Relaxed surfaces of Mg4V4NbP15O48 (P1)

Miller indices refer to the conventional cell with roughly a = 11.9 Å, b = 8.3 Å, c = 10.2 Å, alpha = 90.0°, beta = 119.0°, gamma = 90.0°. A slab's termination, or an adsorbate's site, needn't be the most stable one. Unless it was free, the lattice is the bulk crystal's, which may come from another functional.

A (10-1) slab (8 Mg, 2 Nb, 96 O, 30 P and 8 V atoms, net moment 24 μB), relaxed in r2SCAN+U with the first 76 atoms held:
144
Lattice="8.3384 0 0 0.0631 11.2873 0 0 0 33.5953" pbc="T T F"
Mg 4.79 10.357 11.993
V 6.248 1.895 12.095
Mg 7.937 4.656 12.076
V 6.249 7.454 12.1
O 4.785 0.808 13.207
O 6.337 3.7 13.222
O 6.258 9.305 13.192
O 3.503 9.457 13.161
O 1 3.875 13.267
O 7.546 6.292 13.347
O 4.763 6.684 13.369
O 7.532 1.29 13.583
O 1.372 7.454 13.608
O 2.896 2.334 13.687
O 0.812 10.654 13.663
O 3.27 4.766 13.809
P 2.158 3.67 14.146
Nb 2.049 9.216 14.068
P 4.061 1.459 14.354
P 0.121 6.911 14.377
P 8.168 0.319 14.485
P 4.246 5.846 14.461
P 6.141 3.639 14.719
P 6.509 9.252 14.683
O 7.787 8.291 14.914
O 5.015 2.53 15.046
O 5.381 4.971 15.168
O 7.121 10.64 15.156
O 3.515 0.567 15.394
O 7.277 3.451 15.629
O 1.952 3.626 15.643
O 0.499 6.118 15.563
O 3.529 6.537 15.596
O 5.411 8.89 15.592
O 0.606 0.892 15.653
O 2.434 9.225 15.825
Mg 0.407 2.658 16.766
V 2.093 5.456 16.78
Mg 3.931 8.256 16.829
V 2.177 11.104 16.77
O 2.01 1.651 17.908
O 2.289 7.269 17.94
O 3.666 10.074 17.944
O 7.382 1.846 17.962
O 0.703 4.359 17.999
O 3.589 4.691 18.04
O 5.305 7.443 17.996
O 0.805 10.331 18.133
O 5.459 0.344 18.381
O 7.276 6.011 18.431
O 5.11 2.776 18.452
O 7.54 8.475 18.463
P 6.211 1.675 18.825
P 6.495 7.33 18.846
P 4.144 3.858 19.115
P 8.357 5.066 19.139
P 4.375 10.761 19.079
P 0.21 9.49 19.178
P 2.226 1.647 19.404
P 2.102 7.242 19.435
O 3.338 0.539 19.752
O 3 2.984 19.826
O 1.058 6.077 19.815
O 1.288 8.544 19.886
O 4.919 9.909 20.143
O 7.766 4.256 20.213
O 4.898 4.548 20.224
O 1.078 1.479 20.306
O 6.402 1.645 20.324
O 3.274 7.119 20.31
O 6.316 7.328 20.349
O 7.826 10.186 20.302
Mg 4.809 6.355 21.369
Mg 7.956 0.654 21.452
V 6.267 3.453 21.476
V 6.33 9.18 21.471
V 2.37 1.623 7.843
Mg 0.634 6.511 8.297
O 3.773 2.802 8.368
O 5.129 0.131 8.543
O 7.311 5.653 8.473
O 0.456 8.359 8.469
O 2.259 5.598 8.625
O 1.967 11.205 8.638
O 0.958 2.696 8.834
O 3.266 8.47 8.887
O 5.222 4.538 9.011
O 7.303 1.288 9.08
O 5.306 6.985 9.059
O 7.284 10.127 9.056
P 6.28 0.08 9.432
P 6.171 5.721 9.427
P 4.314 3.4 9.627
P 8.232 9.03 9.678
P 4.131 7.801 9.843
P 0.094 2.057 9.878
P 2.379 5.477 10.122
P 1.937 11.059 10.14
O 3.171 4.143 10.465
O 1.045 9.799 10.489
O 5.001 2.543 10.594
O 3.385 6.593 10.648
O 0.918 0.967 10.693
O 7.602 8.168 10.696
O 6.158 0.061 10.95
O 7.791 2.94 10.909
O 1.098 5.517 10.871
O 6.445 5.642 10.907
O 4.856 8.56 10.927
O 3.17 11.064 10.932
O 6.174 5.289 22.492
O 7.711 2.414 22.634
O 4.983 8.049 22.596
O 6.526 10.994 22.59
O 1.183 11.112 22.564
O 3.503 0.575 22.949
O 4.68 2.756 22.875
O 3.366 5.846 22.922
O 7.621 8.568 22.931
O 0.672 6.443 22.99
O 3.054 9.487 22.977
O 1.584 3.514 23.273
P 2.363 10.861 23.39
P 0.226 3.08 23.719
P 4.291 8.771 23.701
P 4.285 1.645 23.8
P 8.158 7.476 23.765
Mg 3.456 4.097 24.009
P 6.428 5.223 23.993
P 6.397 10.915 24.099
O 7.71 4.35 24.244
Nb 2.297 6.545 24.234
O 5.189 9.833 24.389
O 5.497 0.955 24.5
O 6.928 6.664 24.454
O 5.272 4.781 24.809
O 3.699 7.926 24.799
O 3.417 2.191 24.925
O 0.781 7.878 24.886
O 2.298 10.891 24.891
O 0.251 2.232 24.994
O 7.487 10.738 25.038
O 2.368 5.217 25.365
V 1.725 1.306 25.744

A (10-1) slab (8 Mg, 2 Nb, 96 O, 30 P and 8 V atoms, net moment 24 μB), relaxed in r2SCAN+U with the first 76 atoms held:
144
Lattice="8.3384 0 0 0.0631 11.2873 0 0 0 33.449" pbc="T T F"
Mg 0.407 2.658 12.08
V 2.093 5.456 12.094
Mg 3.931 8.256 12.143
V 2.177 11.104 12.084
O 2.01 1.651 13.222
O 7.382 1.846 13.276
O 0.703 4.359 13.313
O 2.289 7.269 13.254
O 5.305 7.443 13.31
O 3.666 10.074 13.258
O 3.589 4.691 13.354
O 0.805 10.331 13.447
O 5.459 0.344 13.695
O 7.276 6.011 13.744
O 5.11 2.776 13.766
O 7.54 8.475 13.776
P 6.211 1.675 14.139
P 6.495 7.33 14.16
P 4.144 3.858 14.429
P 4.375 10.761 14.392
P 8.357 5.066 14.452
P 0.21 9.49 14.492
P 2.226 1.647 14.718
P 2.102 7.242 14.749
O 3.338 0.539 15.066
O 3 2.984 15.14
O 1.058 6.077 15.128
O 1.288 8.544 15.199
O 7.766 4.256 15.527
O 4.898 4.548 15.538
O 4.919 9.909 15.457
O 1.078 1.479 15.62
O 6.402 1.645 15.637
O 3.274 7.119 15.624
O 7.826 10.186 15.616
O 6.316 7.328 15.663
Mg 4.809 6.355 16.683
Mg 7.956 0.654 16.766
V 6.267 3.453 16.79
V 6.33 9.18 16.784
O 6.277 5.304 17.882
O 3.521 5.456 17.851
O 4.867 8.094 17.897
O 6.419 10.986 17.912
O 7.564 2.29 18.037
O 1.082 11.161 17.957
O 4.781 2.683 18.059
O 1.39 3.453 18.298
O 7.613 8.576 18.273
O 0.831 6.652 18.353
O 2.978 9.619 18.377
O 3.289 0.765 18.499
Nb 2.067 5.214 18.758
P 2.24 10.956 18.835
P 4.143 8.745 19.044
P 0.14 2.909 19.066
P 4.264 1.844 19.151
P 8.25 7.605 19.175
P 6.528 5.25 19.372
P 6.223 10.925 19.409
O 7.806 4.29 19.604
O 5.097 9.815 19.736
O 7.139 6.639 19.846
O 5.4 0.97 19.858
O 3.597 7.853 20.084
O 0.518 2.116 20.253
O 3.547 2.535 20.286
O 5.429 4.889 20.282
O 0.688 8.177 20.343
O 7.359 10.737 20.319
O 2.034 10.912 20.333
O 2.453 5.223 20.515
V 2.112 1.455 21.47
Mg 3.95 4.254 21.519
V 2.196 7.103 21.46
Mg 0.489 9.943 21.456
V 6.458 1.952 7.44
V 5.263 8.114 7.803
O 3.697 9.158 7.938
Mg 7.699 4.671 7.973
O 4.774 1.035 8.184
O 0.949 3.796 8.559
O 7.683 6.477 8.56
O 6.569 9.312 8.621
O 6.14 3.615 8.67
O 4.914 6.397 8.745
O 1.336 7.901 8.935
O 0.851 10.718 8.927
O 7.408 1.222 9.026
O 2.849 2.337 8.981
O 3.153 4.78 9.115
Nb 2.509 9.565 9.309
P 4.032 1.364 9.429
P 2.099 3.641 9.472
P 0.26 7.088 9.627
P 8.241 0.273 9.825
P 4.195 5.729 9.853
P 6.642 9.224 10.131
O 3.458 0.239 10.226
P 5.968 3.45 10.185
O 4.928 2.259 10.427
O 7.688 8.102 10.517
O 5.147 4.727 10.647
O 0.735 6.083 10.63
O 7.308 10.572 10.638
O 0.68 0.953 10.944
O 3.546 6.543 10.92
O 5.373 8.983 10.861
O 7.17 3.36 11.01
O 1.915 3.597 10.962
O 2.478 9.254 11.127
O 3.536 0.594 22.322
O 0.813 6.251 22.398
O 0.751 0.441 22.538
O 2.272 3.126 22.548
O 3.65 6.149 22.479
O 2.149 8.763 22.46
O 5.235 3.331 22.7
O 7.498 9.121 22.652
O 7.535 2.311 22.762
O 7.311 4.75 22.804
O 5.432 7.782 22.903
O 5.338 10.289 22.852
P 6.581 3.463 23.343
P 6.292 9.057 23.522
P 4.253 11.174 23.518
P 8.267 1.156 23.63
P 0.056 5.678 23.585
P 4.454 6.785 23.658
P 1.901 3.28 24.049
P 2.361 8.883 24.028
O 1.014 4.533 24.234
O 3.203 10.23 24.202
O 1.031 2.03 24.441
O 3.391 7.734 24.398
O 7.425 0.397 24.52
O 4.626 0.85 24.555
O 5.018 5.791 24.558
O 7.852 6.518 24.618
O 6.559 3.338 24.831
O 1.189 8.919 24.864
O 3.039 3.368 24.984
O 6.154 9.095 24.963
Mg 4.784 2.653 25.12

A (11-1) slab (8 Mg, 2 Nb, 96 O, 30 P and 8 V atoms, net moment 24 μB), relaxed in r2SCAN+U with the first 75 atoms held:
144
Lattice="11.2875 0 0 -3.9548 12.5747 0 0 0 29.6699" pbc="T T F"
O 0.527 9.707 11.626
Mg 2.633 5.566 11.758
Mg 6.341 11.723 11.806
O 2.957 9.518 11.945
O -0.176 3.253 12.048
O 3.405 3.741 12.013
O 7.147 9.935 12.057
Nb 9.346 2.465 12.239
P 1.622 8.691 12.203
O 0.73 0.33 12.335
P 3.604 2.314 12.291
O 4.39 6.545 12.388
O -0.968 6.63 12.427
P 7.253 8.507 12.377
O 6.699 0.467 12.485
O 4.936 2.159 13.153
O 8.567 8.292 13.242
O 2.501 1.828 13.341
O 6.102 8.101 13.407
P 1.417 0.696 13.629
P 5.805 0.882 13.581
O 1.8 5.45 13.607
P -1.782 7.04 13.581
P 5.081 6.9 13.679
O 1.444 8.555 13.651
O 5.699 11.662 13.731
O 0.774 12.309 13.827
O 9.097 2.173 13.926
O 8.489 5.847 13.901
O 6.022 5.65 14.015
O -1.67 11.983 14.008
O 0.576 1.169 14.738
O 4.237 7.286 14.815
O 6.451 1.252 14.888
P 7.319 5.439 14.927
O -1.078 7.431 14.853
P -0.342 11.807 14.879
P 1.625 5.359 15.064
O -0.16 10.37 15.121
O 7.435 4.005 15.219
P 5.331 11.61 15.155
O 3.939 10.854 15.289
O 0.284 4.533 15.355
Mg 0.625 8.541 15.461
Mg 8.19 2.19 15.66
O 2.727 4.354 15.665
O 1.622 6.618 15.9
O 3.55 0.218 16.023
O 9.234 0.313 15.96
O 6.284 10.581 15.957
O 7.29 6.429 16.063
O -2.836 9.39 16.317
O 2.39 9.232 16.359
O 4.636 3.044 16.545
O 9.997 2.978 16.498
P 2.967 10.618 16.561
V -0.203 1.127 16.689
V 5.357 1.111 16.715
P -0.596 4.304 16.677
V -2.183 7.417 16.697
V 3.456 7.39 16.743
O 1.999 11.718 16.683
P 3.787 4.203 16.845
P 7.661 10.529 16.823
O -3.002 11.904 16.83
O -1.426 5.479 16.976
O 4.478 5.519 17.075
O -0.352 8.353 17.358
O 7.209 1.95 17.46
O 1.604 1.89 17.565
O 5.334 7.917 17.572
O 0.48 4.151 17.844
O 3.914 10.615 17.798
Mg 2.586 0.009 17.975
Mg 6.295 6.167 18.024
O -1.312 4.262 7.348
O 2.079 10.926 7.372
P 9.563 4.444 8.726
P 1.864 10.803 8.799
O 8.101 3.815 8.976
O 0.483 10.012 9.098
O -1.681 5.765 9.438
O 2.908 9.667 9.416
O -0.884 3.395 9.722
O 1.925 11.953 9.764
O 6.597 2.202 10.108
O 1.313 2.335 10.216
P 7.125 3.595 10.211
O 6.108 4.704 10.225
O -1.151 8.512 10.201
P -0.466 9.821 10.349
V 2.025 0.409 10.54
V -0.228 6.667 10.505
O 4.792 8.511 10.481
O -1.314 11.035 10.547
V 7.441 0.372 10.585
P 0.426 3.467 10.601
O 1.049 4.864 10.57
V 5.62 6.614 10.564
P 3.889 9.675 10.63
O 4.572 11.023 10.802
O 3.672 1.291 11.205
O 9.395 0.877 11.314
O 7.259 7.466 11.303
O 1.666 7.424 11.356
O 8.022 3.696 11.518
O 2.912 3.966 18.167
O 7.082 10.272 18.264
O -0.776 10.728 18.34
P 1.581 3.15 18.401
O 6.957 4.362 18.399
O 7.995 7.18 18.537
Nb 5.324 9.487 18.488
O 4.301 0.868 18.588
O 10.206 1.049 18.629
P 7.112 2.906 18.643
P -0.5 9.285 18.552
O 2.643 7.508 18.682
O 0.838 9.151 19.405
O 8.433 2.69 19.498
O -1.621 8.755 19.528
O 5.917 2.491 19.583
P 9.399 1.429 19.818
P 1.727 7.858 19.801
P 4.923 1.256 19.936
O 1.399 3.013 19.86
P 8.603 7.593 19.883
O 0.705 6.68 20.012
O 8.433 0.227 20.161
O 5.005 9.262 20.205
O 5.966 0.084 20.265
O -1.729 6.379 20.298
O 7.658 8.021 20.904
O 4.005 1.599 21.009
O 10.163 1.862 21.032
O 2.381 8.23 21.095
Mg 0.121 3.257 21.246
P -0.403 6.458 21.225
P 7.224 0.167 21.291
Mg 3.641 9.552 21.514
O -0.175 5.039 21.663
O 3.385 11.356 21.858
O 7.22 1.356 22.126
O -0.403 7.571 22.159

A (-111) slab (8 Mg, 2 Nb, 96 O, 30 P and 8 V atoms, net moment 24 μB), relaxed in r2SCAN+U with the first 77 atoms held:
144
Lattice="11.2875 0 0 -4.0479 12.5203 0 0 0 29.7844" pbc="T T F"
O 1.234 5.29 11.662
Mg 4.58 7.523 11.673
Mg 0.904 1.454 11.76
O 2.455 11.628 11.849
O -1.231 5.432 11.87
O 3.602 9.385 12.082
O -0.077 3.213 12.209
O 5.606 3.31 12.28
O -1.998 9.547 12.54
O 10.452 0.576 12.601
O 4.577 0.418 12.667
O 2.877 6.79 12.705
O 8.192 6.735 12.845
P 5.758 11.756 12.816
V 3.799 2.351 12.936
P 2.173 5.48 12.944
V 1.772 8.62 12.933
V 9.358 2.375 12.955
V 7.411 8.662 12.966
P 1.37 11.782 13.007
P 9.036 5.562 13.095
O 6.653 10.618 13.1
O 2.987 4.287 13.217
O 0.683 10.454 13.219
O 8.344 4.238 13.296
O 5.577 7.734 13.634
O 1.948 1.532 13.659
O 7.552 1.583 13.761
O -0.043 7.874 13.841
O 4.682 11.866 13.985
Mg 6.587 3.498 14.196
O 1.156 5.659 14.166
Mg -1.038 9.791 14.33
O 2.238 12.008 14.329
O -1.311 5.749 14.375
O 5.754 5.321 14.527
P 7.614 0.332 14.606
O -1.681 11.696 14.616
O 4.954 2.281 14.738
P -0.014 6.631 14.692
P 2 0.583 14.834
P 5.58 6.757 14.788
O 9.955 2.113 14.905
O 2.528 8.67 14.891
O 8.433 8.773 14.863
O 0.607 0.628 15.6
O 4.239 6.949 15.641
O 2.953 1.26 15.949
O 6.682 7.237 15.855
P -0.365 1.863 15.983
O 7.36 3.538 16.037
P 3.359 8.236 16.023
O 7.796 0.404 16.061
P 4.33 2.113 16.102
O 0.583 3.092 16.131
P 7.742 8.391 16.143
O -0.233 9.83 16.136
O 0.102 6.753 16.15
O 4.435 9.377 16.311
O 3.779 3.515 16.527
O 6.865 9.671 16.536
O 5.12 1.478 17.175
O 10.346 1.501 17.336
Nb 2.014 3.613 17.331
O 2.664 7.903 17.32
O 8.591 7.958 17.26
P 5.53 9.831 17.388
P 7.559 3.648 17.488
P -0.127 9.982 17.591
O 8.891 4.486 17.742
O 5.352 11.253 17.692
O 1.764 5.255 17.818
Mg 8.581 0.529 17.917
O 1.188 10.816 17.906
Mg 0.858 6.979 18.004
O 6.456 4.633 18.093
O -1.278 10.958 18.114
O 5.535 2.46 7.507
O -2.064 8.811 7.57
O -1.79 6.258 7.94
O 1.671 12.456 8.079
P -2.04 7.65 8.447
Mg 2.091 10.669 8.388
P 5.552 1.376 8.473
Mg 9.823 4.503 8.453
O 1.038 9.09 8.533
O 8.472 3.196 8.634
O 2.374 2.956 8.7
O 5.726 8.677 8.729
O 7.938 7.513 9.395
O 4.266 1.369 9.471
O 6.731 1.608 9.612
O -0.912 7.84 9.647
P 6.806 8.622 9.708
P 3.284 2.597 9.775
P 0.276 8.879 9.813
O 3.372 10.551 9.801
P 7.726 2.798 9.871
O -0.215 4.32 9.897
O 7.678 9.942 9.861
O 4.333 3.785 10.108
O -0.437 10.262 10.138
O 6.809 4.083 10.229
O 8.581 2.438 11.032
O 1.084 8.428 10.984
Nb -2.164 10.5 10.989
O 2.647 2.277 11.135
P 5.479 4.252 11.087
O 6.34 8.335 11.153
O 5.253 5.695 11.337
P 3.562 10.656 11.259
O -2.491 12.208 11.265
P -0.08 4.469 11.36
O 4.892 11.485 11.499
O 7.622 2.373 18.327
O -0.112 8.718 18.452
O 5.557 8.799 18.468
O 2.03 2.504 18.725
O -0.846 6.065 18.927
P -1.444 4.67 19.035
O 2.871 12.268 19.009
V 0.332 1.608 19.065
V 5.704 1.579 19.125
O -0.455 3.56 19.092
V 3.943 7.835 19.087
V -2.045 7.873 19.184
P 2.174 10.922 19.188
O 4.673 5.951 19.257
O 3.047 9.727 19.293
O -3.073 12.237 19.298
P 5.484 4.701 19.38
P -2.221 11.017 19.436
O 4.752 3.41 19.455
O -2.921 9.714 19.567
O 4.188 0.629 20.065
O 7.787 6.818 20.119
O 8.893 4.551 20.266
O 1.238 10.921 20.438
O 6.449 4.765 20.63
O -1.227 11.136 20.654
P 7.802 5.591 20.982
P 0.107 11.992 21.017
O 8.031 5.598 22.412
O 0.251 12.104 22.454

A (100) slab (4 Mg, 1 Nb, 48 O, 15 P and 4 V atoms, net moment 12 μB), relaxed in r2SCAN+U with the first 24 atoms held:
72
Lattice="8.3384 0 0 0.0186 10.1943 0 0 0 26.2696" pbc="T T F"
O 3.256 3.227 11.275
O 4.952 8.312 11.291
O 5.378 2.043 11.993
O 2.833 7.139 12.005
P 4.23 3.026 12.52
P 3.998 8.096 12.548
O 7.681 4.377 12.568
O 0.543 9.513 12.56
O 4.775 4.34 12.885
V 6.185 5.847 13.034
O 7.468 7.453 13.005
O 3.452 9.402 12.96
V 2.033 0.768 13.109
O 0.66 2.325 13.286
P 8.105 8.664 13.545
O 3.521 2.253 13.596
P 0.066 3.616 13.649
O 4.722 7.296 13.596
O 1.143 4.639 14.242
O 6.995 9.66 14.17
O 0.686 8.282 14.744
O 7.395 3.357 14.863
O 2.29 0.637 15.209
O 6.172 5.542 15.178
O 4.878 2.382 7.324
O 3.28 7.235 7.526
O 3.512 0.33 7.981
O 4.781 5.174 8.054
V 2.538 8.939 8.081
P 4.148 1.665 8.342
P 4.16 6.415 8.452
O 2.886 2.49 8.959
O 5.25 7.516 8.992
O 4.986 1.33 9.682
O 3.245 6.21 9.795
O 1.883 8.377 9.967
O 6.416 3.411 10.119
O 7.207 8.497 10.148
O 0.985 3.403 10.221
P 2.152 2.512 10.35
P 6.057 7.587 10.348
P 6.13 2.021 10.55
Mg 7.862 4.688 10.595
P 2.117 6.979 10.575
Mg 0.255 9.848 10.646
O 7.254 1.063 10.676
O 0.903 6.163 10.725
O 1.9 1.102 10.885
O 6.309 6.197 10.884
O 3.122 5.628 15.396
Mg 4.553 6.935 15.511
O 5.176 0.521 15.588
Mg 3.782 2.044 15.561
P 1.998 4.685 15.621
P 6.354 9.805 15.618
P 6.385 4.161 15.802
O 5.183 3.336 16.017
Nb 1.823 9.277 16.003
O 2.297 3.308 16.081
O 6.075 8.392 16.174
O 3.267 8.3 16.255
O 7.598 0.21 16.354
O 0.933 5.44 16.537
O 7.152 4.251 17.165
P 0.05 5.071 17.837
O 1.084 9.642 17.76
P 8.071 0.305 17.968
V 6.555 7.856 18.114
O 7.743 6.401 18.201
O 8.264 1.681 18.366
O 7.078 9.618 18.69
O 0.766 4.346 18.859

A (001) slab (8 Mg, 2 Nb, 96 O, 30 P and 8 V atoms, net moment 24 μB), relaxed in r2SCAN+U with the first 90 atoms held:
144
Lattice="8.3384 0 0 0.0816 11.8741 0 0 0 34.3989" pbc="T T F"
O 5.034 10.685 11.699
O 3.526 2.502 11.83
O 0.995 4.753 11.824
O 7.55 8.77 11.781
O 4.804 8.177 11.93
O 0.64 2.265 12.067
P 4.08 9.482 12.121
P 8.294 3.599 12.207
Mg 4.746 6.151 12.558
Mg 0.344 0.248 12.654
P 4.081 2.839 13.148
P 8.187 8.886 13.101
O 4.835 4.138 13.283
O 0.768 7.652 13.349
O 0.625 10.16 13.365
O 7.703 3.951 13.507
O 3.534 9.756 13.462
O 5.046 1.652 13.595
O 7.319 0.694 14.028
O 3.458 6.522 13.985
O 1.947 0.532 14.149
O 6.214 6.453 14.125
O 2.937 2.864 14.273
O 7.076 8.823 14.275
P 6.148 1.271 14.693
Nb 2.004 7.09 14.732
V 6.204 4.455 14.916
V 2.133 10.383 14.899
P 2.163 1.711 15.07
P 6.465 7.597 15.081
O 5.396 0.103 15.472
O 6.339 2.436 15.636
O 1.015 2.321 15.757
O 1.327 5.646 15.841
O 2.39 8.483 15.804
O 5.366 8.093 15.925
O 7.743 7.191 15.982
O 3.275 1.306 16.159
O 4.718 4.984 16.303
O 0.76 10.984 16.346
O 3.621 10.677 16.434
P 4.249 0.12 16.587
O 7.501 4.726 16.599
P 0.077 5.919 16.742
Mg 7.893 2.719 17.111
Mg 3.887 8.681 17.185
P 4.201 5.332 17.635
P 0.166 11.293 17.651
O 7.7 0.734 17.792
O 3.484 6.653 17.786
O 4.793 0.438 17.913
O 7.495 10.106 18.014
O 3.226 4.155 18.087
O 0.455 6.37 18.096
O 0.956 3.181 18.458
O 5.261 9.103 18.543
O 6.293 3.038 18.568
O 2.244 8.953 18.645
O 5.337 5.354 18.759
O 1.244 11.271 18.833
P 2.114 3.748 19.159
P 6.45 9.706 19.154
V 6.204 1.039 19.303
V 2.049 6.925 19.365
P 6.097 4.182 19.536
P 2.057 10.117 19.584
O 2.851 2.566 19.933
O 7.231 8.568 19.94
O 1.908 4.904 20.112
O 6.272 10.891 20.077
O 7.233 4.785 20.243
O 3.23 10.732 20.218
O 4.971 3.76 20.612
O 7.487 1.844 20.693
O 3.544 7.45 20.742
O 1.014 9.702 20.737
O 4.741 1.251 20.843
P 4.017 2.556 21.033
O 0.659 7.214 20.98
P 8.313 8.548 21.12
Mg 4.764 11.1 21.471
Mg 0.363 5.196 21.567
P 8.124 1.96 22.014
P 4.1 7.788 22.06
O 4.854 9.087 22.195
O 0.705 0.727 22.261
O 0.562 3.234 22.278
O 3.471 2.83 22.375
O 7.722 8.899 22.419
O 5.065 6.6 22.508
O 4.98 0.021 7.414
O 0.759 6.202 7.395
P 4.271 0.371 8.633
P 0.153 6.303 8.706
Mg 7.936 9.462 8.711
O 3.324 1.502 8.81
O 7.638 7.591 8.947
O 7.519 5.105 9.083
O 3.536 10.903 9.164
O 1.213 10.107 9.315
O 5.256 4.063 9.529
O 2.062 3.992 9.709
O 6.331 9.965 9.68
O 5.347 0.458 9.89
O 1.192 6.356 9.933
P 2.331 10.667 10.125
P 6.401 4.682 10.162
V 2.153 2.052 10.405
V 6.27 7.896 10.485
P 2.01 5.158 10.63
P 6.134 11.161 10.631
O 7.211 3.61 11.04
O 2.899 9.481 11.036
O 1.985 11.841 11.006
O 6.192 5.917 11.074
O 3.203 5.768 11.258
O 7.343 11.661 11.304
O 7.332 5.659 22.966
O 3.347 11.374 22.962
O 1.959 5.492 23.128
O 6.198 11.425 23.124
O 6.984 1.926 23.161
O 2.945 7.837 23.153
P 6.162 6.258 23.642
Nb 1.805 0.052 23.742
V 2.086 3.509 23.717
V 6.313 9.356 23.832
P 6.541 0.677 24.036
P 2.167 6.724 24.031
O 5.421 5.072 24.419
O 6.241 7.442 24.535
O 2.308 1.544 24.699
O 1.032 7.324 24.702
O 7.89 0.358 24.776
O 5.517 1.152 25.015
O 1.345 10.564 24.988
O 3.349 6.36 25.073
O 3.463 3.882 25.253
Mg 3.973 2.067 25.512
O 7.267 9.921 25.534
P 4.279 5.176 25.55
P 8.361 10.884 25.84
O 4.791 5.29 26.9
O 0.302 11.421 27.16

A (1-10) slab (8 Mg, 2 Nb, 96 O, 30 P and 8 V atoms, net moment 24 μB), relaxed in r2SCAN+U with the first 62 atoms held:
144
Lattice="10.1943 0 0 4.4456 13.2711 0 0 0 28.6128" pbc="T T F"
O 3.036 2.582 12.032
O 10.239 9.578 11.982
P 4.248 3.399 12.192
O 3.868 4.91 12.165
P 11.556 10.192 12.2
O 11.372 11.776 12.173
P 6.495 10.26 12.287
O 1.756 0.216 12.392
P 9.395 3.673 12.368
Nb 4.807 6.589 12.406
O 9.132 6.945 12.419
O 7.267 8.967 12.399
O 10.155 2.376 12.475
P 12.15 13.138 12.494
P 10.518 6.388 12.621
P 7.602 12.948 12.567
O 10.42 4.806 12.84
O 7.49 11.378 12.846
O 5.163 10.316 12.907
O 13.54 12.818 12.991
O 8.105 3.76 13.061
O 6.42 6.282 13.14
O 6.845 0.74 13.299
O 5.099 3.111 13.412
O 3.88 7.601 13.461
O 12.306 9.824 13.455
O 4.07 0.24 13.569
O 11.373 6.937 13.68
Mg 0.33 0.879 13.913
Mg 7.727 7.602 14
V 6.551 4.479 14.247
V 13.891 11.079 14.203
Mg 5.429 1.374 14.54
Mg 12.65 8.116 14.7
O 1.734 1.946 14.851
O 9.121 8.683 14.892
O 5.302 12.338 14.854
O 8.038 5.785 15.106
O 9.149 1.549 15.25
O 6.342 8.449 15.22
O 4.993 5.236 15.438
O 6.877 2.745 15.494
O 3.974 9.417 15.537
O 12.416 11.824 15.529
O 2.729 4.106 15.552
O 10.087 10.806 15.718
P 2.625 2.544 15.853
O 4.018 1.987 16.031
P 8.255 2.422 16.024
O 2.89 6.528 16.038
P 9.95 9.243 15.964
O 10.342 13.227 16.047
P 3.688 5.256 16.124
P 5.366 9.153 16.065
O 11.332 8.67 16.189
P 11.111 11.941 16.194
P 6.007 12.146 16.174
O 9.012 3.803 16.344
P 8.813 5.384 16.33
O 7.41 12.585 16.304
O 10.128 6.008 16.526
O 5.958 10.568 16.571
V 3.628 6.137 7.996
O 5.446 6.91 8.272
Mg 7.547 2.153 8.355
O 9.048 3.372 8.444
O 6.369 10.049 8.389
O 8.213 0.423 8.556
O 6.155 3.381 8.59
O 3.222 9.533 8.755
O 12.199 6.576 8.878
O 5.138 0.362 9.05
O 11.225 10.948 8.986
O 7.385 12.239 8.988
O 3.961 4.51 9.081
O 9.956 5.556 9.189
P 7.296 10.732 9.347
P 9.91 3.99 9.492
Mg 4.936 9.434 9.534
P 12.504 10.495 9.48
P 3.811 0.215 9.645
O 2.843 1.346 9.592
P 5.286 4.046 9.583
P 6.139 6.841 9.62
O 10.259 8.007 9.56
P 10.944 6.713 9.675
O 7.5 7.364 9.741
P 8.904 0.035 9.823
O 11.271 3.49 9.779
O 8.583 10.168 9.765
O 13.536 11.736 9.864
O 10.213 0.655 10.091
O 6.067 5.343 10.196
O 5.138 7.606 10.623
O 6.255 10.614 10.722
O 9.04 3.98 10.845
O 5.206 3.191 10.894
O 7.866 0.442 11.006
V 1.454 1.801 10.985
V 8.825 8.514 10.953
O 12.53 9.853 10.988
O 11.315 6.396 11.206
O 8.364 12.939 11.167
O 1.837 2.544 17.259
O 9.121 9.184 17.329
O 5.133 12.758 17.32
V 4.339 0.352 17.403
O 8.058 1.837 17.504
O 5.222 8.467 17.496
O 3.924 4.78 17.648
O 7.853 5.699 17.563
V 11.643 7.062 17.589
O 11.379 11.651 17.758
O 5.683 1.573 18.392
O 6.791 3.78 18.585
O 2.997 8.316 18.633
O 9.03 11.93 18.613
P 2.031 2.003 18.731
P 6.983 2.222 18.656
P 4.289 9.045 18.736
O 2.862 0.751 18.781
O 11.927 5.375 18.759
O 4.354 10.547 18.806
P 9.43 8.799 18.852
P 3.036 4.751 19.014
P 7.866 4.955 19.004
O 10.163 7.529 18.968
P 10.389 11.513 19.02
O 10.418 9.96 19.341
Nb 5.259 12.656 19.299
O 0.725 1.616 19.367
O 2.826 3.201 19.404
O 9.152 4.411 19.399
O 8.136 8.903 19.586
O 7.071 5.875 19.891
Mg 5.344 6.549 19.944
O 5.155 8.48 19.942
O 7.631 1.868 19.96
O 3.955 5.279 20.068
O 11.046 12.148 20.199
O 6.483 11.718 20.253
V 6.657 9.834 20.432
O 14.101 12.767 20.458
Mg 7.922 0.138 20.564
